Relaxed surfaces of B10Ti4Nb2O2Cd (P-6m2)

Miller indices refer to the conventional cell with roughly a = 3.0 Å, c = 23.6 Å. A slab's termination, or an adsorbate's site, needn't be the most stable one. Unless it was free, the lattice is the bulk crystal's, which may come from another functional.

A (0001) slab (10 B, 1 Cd, 2 Nb, 2 O and 4 Ti atoms), relaxed in r2SCAN with the first 12 atoms held:
19
Lattice="3.0271 0 0 -1.5135 2.6215 0 0 0 35.9266" pbc="T T F"
B 1.514 0.874 12.84
B 0 1.748 12.832
Ti 0 0 14.413
B 1.514 0.874 16.041
B 0 1.748 16.029
Ti 0 0 17.643
B 1.514 0.874 19.251
B 0 1.748 19.251
Ti 0 0 20.858
B 1.514 0.874 22.46
B 0 1.748 22.473
Ti 0 0 24.089
Cd 0 1.748 7.524
O 0 1.748 9.948
Nb 0 0 11.17
B 1.514 0.874 25.691
B 0 1.748 25.665
Nb 0 0 27.36
O 0 1.748 28.498

A (10-13) slab (50 B, 5 Cd, 10 Nb, 10 O and 20 Ti atoms), relaxed in r2SCAN with the first 38 atoms held:
95
Lattice="3.0271 0 0 1.5135 24.9913 0 0 0 28.1326" pbc="T T F"
B 1.514 1.133 11.667
Ti 3.027 20.99 11.806
Cd 3.027 10.158 11.897
B 3.027 15.882 11.953
B 1.514 19.183 12.127
Nb 1.514 14.02 12.257
Nb 3.027 6.021 12.367
B 3.027 0.846 12.492
B 1.514 4.168 12.673
O 3.027 12.602 12.707
Ti 3.027 24.042 12.818
B 3.027 18.92 12.961
B 1.514 22.241 13.141
Ti 1.514 17.099 13.278
B 3.027 3.885 13.5
O 1.514 6.889 13.575
B 3.027 15.323 13.609
Ti 1.514 2.117 13.834
B 3.027 21.966 13.971
B 3.027 0.308 14.155
Ti 1.514 20.165 14.294
Cd 1.514 9.333 14.385
B 1.514 15.057 14.442
B 3.027 18.358 14.616
Nb 3.027 13.195 14.745
Nb 1.514 5.196 14.855
B 1.514 0.022 14.981
B 3.027 3.343 15.161
O 1.514 11.777 15.196
Ti 1.514 23.217 15.306
B 1.514 18.095 15.449
B 3.027 21.416 15.63
Ti 3.027 16.274 15.766
B 1.514 3.06 15.988
O 3.027 6.064 16.063
B 1.514 14.498 16.098
Ti 3.027 1.292 16.323
B 1.514 21.141 16.459
Nb 3.027 7.491 7.57
B 1.514 5.803 7.683
B 3.027 5.361 8.306
B 1.514 23.787 8.402
O 1.514 8.611 8.505
Ti 1.514 3.712 8.9
B 3.027 16.848 8.87
B 3.027 23.58 8.876
B 3.027 2.014 9.239
B 1.514 16.647 9.351
Ti 1.514 21.703 9.368
Cd 1.514 10.841 9.6
B 3.027 20.068 9.685
B 1.514 1.67 9.934
Nb 1.514 6.822 9.863
Nb 3.027 14.825 9.909
B 3.027 4.95 10.15
O 1.514 13.375 10.179
Ti 1.514 24.899 10.333
B 1.514 19.713 10.408
B 3.027 23.052 10.615
Ti 3.027 17.938 10.772
B 1.514 4.702 10.99
O 3.027 7.699 11.095
B 1.514 16.149 11.108
Ti 3.027 2.953 11.365
B 1.514 22.781 11.463
Cd 3.027 8.537 16.678
B 3.027 24.487 16.657
Ti 3.027 19.346 16.805
B 3.027 14.243 16.925
B 1.514 17.542 17.118
Nb 1.514 12.435 17.256
Nb 3.027 4.372 17.407
B 1.514 24.213 17.492
B 1.514 2.537 17.757
O 3.027 10.972 17.817
Ti 3.027 22.383 17.769
B 3.027 17.276 17.954
B 1.514 20.601 18.146
Ti 1.514 15.439 18.232
O 1.514 5.288 18.419
B 3.027 2.143 18.461
B 3.027 13.717 18.61
Ti 1.514 0.481 18.764
Cd 1.514 7.492 18.904
B 3.027 20.326 18.993
Ti 1.514 18.507 19.222
B 1.514 23.699 19.225
B 1.514 13.423 19.477
Nb 3.027 11.555 19.693
B 3.027 16.766 19.696
B 3.027 23.301 19.906
Ti 1.514 21.68 20.161
O 1.514 10.522 20.398
B 1.514 16.387 20.375
Ti 3.027 14.739 20.64

A (10-12) slab (50 B, 5 Cd, 10 Nb, 10 O and 20 Ti atoms), relaxed in r2SCAN with the first 42 atoms held:
95
Lattice="3.0271 0 0 0 24.2941 0 0 0 28.7413" pbc="T T F"
Cd 0 10.827 11.619
B 1.514 22.974 11.619
Ti 0 3.592 11.809
B 0 19.652 11.779
O 0 13.341 12.174
B 1.514 1.826 12.314
Ti 1.514 17.873 12.281
Nb 0 6.76 12.509
B 0 22.785 12.472
B 0 16.14 12.793
B 1.514 4.948 13.004
Ti 1.514 21.027 12.978
B 0 1.625 13.165
B 0 19.262 13.483
O 1.514 7.747 13.623
B 1.514 15.96 13.648
Ti 1.514 24.167 13.672
B 0 4.751 13.855
Nb 0 14.14 14.141
Cd 1.514 10.261 14.178
B 0 22.408 14.178
B 1.514 19.086 14.339
Ti 1.514 3.027 14.369
O 1.514 12.775 14.734
Ti 0 17.307 14.841
B 0 1.26 14.874
B 1.514 22.22 15.032
Nb 1.514 6.194 15.069
B 1.514 15.574 15.353
Ti 0 20.461 15.538
B 0 4.382 15.564
B 1.514 1.059 15.724
B 1.514 18.696 16.043
O 0 7.181 16.182
B 0 15.395 16.208
Ti 0 23.601 16.232
B 1.514 4.185 16.415
Cd 0 9.695 16.738
Nb 1.514 13.574 16.7
B 1.514 21.842 16.738
Ti 0 2.461 16.929
B 0 18.52 16.899
Nb 0 7.729 7.584
B 1.514 6.062 7.87
B 0 17.138 7.893
O 1.514 8.938 8.403
B 1.514 16.96 8.394
B 0 5.687 8.536
B 0 20.333 8.603
B 1.514 20.211 9.146
Nb 0 15.244 9.164
Ti 1.514 4.104 9.294
Cd 1.514 11.268 9.262
B 0 23.495 9.313
O 1.514 13.831 9.58
Ti 0 18.401 9.703
B 0 2.451 9.797
Nb 1.514 7.299 9.936
B 1.514 23.399 9.853
B 1.514 16.682 10.216
B 0 5.465 10.411
B 1.514 2.174 10.527
Ti 0 21.58 10.451
B 1.514 19.822 10.909
Ti 0 0.483 11.136
O 0 8.298 11.073
B 0 16.537 11.072
B 1.514 5.303 11.273
Nb 1.514 14.692 11.584
B 1.514 0.707 17.445
O 0 12.175 17.374
Ti 1.514 16.724 17.409
B 0 21.651 17.578
Nb 0 5.638 17.692
B 0 15.005 17.927
Ti 1.514 19.897 18.108
B 1.514 3.841 18.226
B 0 0.52 18.306
O 1.514 6.638 18.618
B 0 18.125 18.624
B 1.514 14.809 18.822
Ti 1.514 23.024 18.762
B 0 3.522 18.969
Cd 1.514 8.863 19.028
Nb 0 12.945 19.208
B 0 21.291 19.304
Ti 1.514 1.9 19.442
B 1.514 17.936 19.503
Ti 0 16.208 19.842
O 1.514 11.961 19.967
B 0 0.176 20.087
B 1.514 21.086 20.175
Ti 0 19.369 20.54
B 1.514 24.136 20.8
Ti 0 22.545 21.221

A (10-10) slab (40 B, 4 Cd, 8 Nb, 8 O and 16 Ti atoms), relaxed in r2SCAN with the first 30 atoms held:
76
Lattice="3.0271 0 0 0 23.7216 0 0 0 25.2661" pbc="T T F"
B 1.514 0 10.885
B 1.514 3.209 10.885
B 1.514 6.41 10.885
B 1.514 17.311 10.885
B 1.514 20.512 10.885
Ti 0 1.608 11.759
Ti 0 4.838 11.759
Nb 0 8.082 11.759
Nb 0 15.64 11.759
Ti 0 18.884 11.759
Ti 0 22.114 11.759
B 1.514 0 12.633
B 1.514 3.222 12.633
B 1.514 6.419 12.633
O 1.514 9.286 12.633
Cd 1.514 11.861 12.633
O 1.514 14.436 12.633
B 1.514 17.302 12.633
B 1.514 20.5 12.633
B 0 0 13.507
B 0 3.209 13.507
B 0 6.41 13.507
B 0 17.311 13.507
B 0 20.512 13.507
Ti 1.514 1.608 14.381
Ti 1.514 4.838 14.381
Nb 1.514 8.082 14.381
Nb 1.514 15.64 14.381
Ti 1.514 18.884 14.381
Ti 1.514 22.114 14.381
B 1.514 0 7.643
B 1.514 3.242 7.639
B 1.514 6.492 7.635
B 1.514 17.229 7.635
B 1.514 20.48 7.639
B 0 0 8.194
B 0 3.24 8.195
B 0 6.558 8.164
B 0 17.163 8.164
B 0 20.481 8.195
Ti 1.514 4.88 9.134
Ti 1.514 18.842 9.134
Ti 1.514 1.616 9.166
Ti 1.514 22.105 9.166
Nb 1.514 8.067 9.273
Nb 1.514 15.655 9.273
B 0 0 9.998
B 0 3.233 9.997
B 0 6.444 10.006
O 0 9.344 10.018
O 0 14.378 10.018
B 0 17.277 10.006
B 0 20.488 9.997
Cd 0 11.861 10.157
Cd 0 11.861 15.127
B 0 0 15.264
B 0 3.233 15.279
B 0 6.43 15.277
O 0 9.318 15.29
O 0 14.404 15.29
B 0 17.291 15.277
B 0 20.489 15.279
B 1.514 0 16.166
B 1.514 3.213 16.173
B 1.514 6.425 16.188
B 1.514 17.297 16.188
B 1.514 20.509 16.173
Ti 0 1.605 16.887
Ti 0 4.835 16.879
Nb 0 8.187 16.934
Nb 0 15.535 16.934
Ti 0 18.887 16.879
Ti 0 22.116 16.887
Cd 1.514 11.861 17.679
O 1.514 9.082 17.848
O 1.514 14.639 17.848

A (10-11) slab (40 B, 4 Cd, 8 Nb, 8 O and 16 Ti atoms), relaxed in r2SCAN with the first 28 atoms held:
76
Lattice="3.0271 0 0 1.5135 23.866 0 0 0 24.8878" pbc="T T F"
Nb 3.027 7.457 10.72
B 3.027 23.194 10.701
B 1.514 16.727 10.865
B 1.514 2.531 11.055
B 1.514 19.908 11.217
B 1.514 5.709 11.406
Nb 3.027 14.969 11.55
B 1.514 23.098 11.569
O 1.514 8.558 11.721
B 3.027 2.422 11.922
Ti 3.027 18.193 11.906
Cd 1.514 11.117 12.004
B 3.027 5.604 12.273
O 1.514 13.676 12.286
Ti 3.027 21.404 12.261
Ti 1.514 0.734 12.614
B 1.514 16.526 12.601
Ti 1.514 3.945 12.969
B 1.514 19.704 12.953
Nb 1.514 7.169 13.326
B 1.514 22.906 13.306
B 3.027 16.439 13.471
B 3.027 2.243 13.66
B 3.027 19.62 13.822
B 3.027 5.421 14.012
Nb 1.514 14.681 14.156
B 3.027 22.81 14.175
O 3.027 8.27 14.326
Ti 1.514 1.264 7.533
B 1.514 17.026 7.621
Ti 1.514 4.497 7.849
B 1.514 20.245 7.991
B 3.027 16.895 8.14
B 1.514 23.608 8.133
Nb 1.514 7.614 8.199
B 3.027 2.828 8.427
B 3.027 20.227 8.536
B 3.027 5.967 8.777
B 3.027 23.391 8.907
O 3.027 8.817 9.084
Nb 1.514 15.274 9.078
B 1.514 2.711 9.299
Ti 1.514 18.453 9.293
Cd 3.027 11.398 9.539
B 1.514 5.849 9.654
O 3.027 13.914 9.666
Ti 1.514 21.743 9.661
Ti 3.027 1.05 10.044
B 3.027 16.799 9.987
B 3.027 20.008 10.331
Ti 3.027 4.226 10.367
Cd 3.027 10.804 14.438
B 1.514 2.123 14.545
Ti 1.514 17.883 14.52
Ti 1.514 21.084 14.83
B 1.514 5.362 14.921
O 3.027 13.357 14.95
Ti 3.027 0.394 15.211
B 3.027 16.221 15.224
Ti 3.027 3.675 15.546
B 3.027 19.406 15.576
Nb 3.027 6.993 15.997
B 3.027 22.605 15.964
B 1.514 16.123 16.134
B 1.514 1.908 16.337
B 1.514 19.307 16.455
B 1.514 5.189 16.733
Nb 3.027 14.306 16.7
B 1.514 22.393 16.742
O 1.514 8.089 16.768
B 3.027 1.89 16.883
Cd 1.514 10.398 16.898
Ti 3.027 17.629 17
B 3.027 5.072 17.265
Ti 3.027 20.864 17.34
O 1.514 13.375 17.536
